Relaxed crystal structures

CuSeO4·H2O (P-1), relaxed in r2SCAN:
{"group": "P-1", "cell": {"a": 5.1, "b": 5.562, "c": 7.462, "alpha": 103.17, "beta": 106.24, "gamma": 98.04}, "sites": [["Cu", "1a", 0, 0, 0], ["Cu", "1h", 0.5, 0.5, 0.5], ["H", "2i", -0.0278, 0.3285, 0.3343], ["H", "2i", 0.0905, 0.5219, 0.2329], ["Se", "2i", 0.4312, 0.1269, 0.7695], ["O", "2i", 0.1301, 0.3836, 0.2897], ["O", "2i", 0.2197, 0.8081, 0.153], ["O", "2i", 0.3042, 0.8394, 0.6255], ["O", "2i", 0.325, 0.1794, 0.9623], ["O", "2i", 0.3315, 0.337, 0.6556]]}

Cu(OH)F (P21/c), relaxed in r2SCAN:
{"group": "P2_1/c", "cell": {"a": 5.674, "b": 6.356, "c": 5.313, "beta": 125.23}, "sites": [["Cu", "4e", 0.011, 0.1211, 0.2683], ["F", "4e", 0.2717, 0.1125, 0.1457], ["O", "4e", 0.8281, 0.1384, 0.4892], ["H", "4e", 0.6143, 0.137, 0.3633]]}

Cu(OH)F (Pc), relaxed in r2SCAN:
{"group": "Pn", "cell": {"a": 5.076, "b": 4.442, "c": 3.261, "beta": 101.3}, "sites": [["Cu", "2a", 0, 0.27, 0], ["O", "2a", 0.3375, 0.479, 0.0424], ["F", "2a", 0.6703, 0.0237, 0.9179], ["H", "2a", 0.4621, 0.3129, 0.0317]]}

Cu(OH)F (Pna21), relaxed in r2SCAN:
{"group": "Pna2_1", "cell": {"a": 9.079, "b": 3.195, "c": 4.885}, "sites": [["Cu", "4a", 0.8834, 0.7885, 0], ["O", "4a", 0.9913, 0.785, 0.3428], ["F", "4a", 0.7549, 0.8738, 0.6743], ["H", "4a", 0.9072, 0.7824, 0.4674]]}
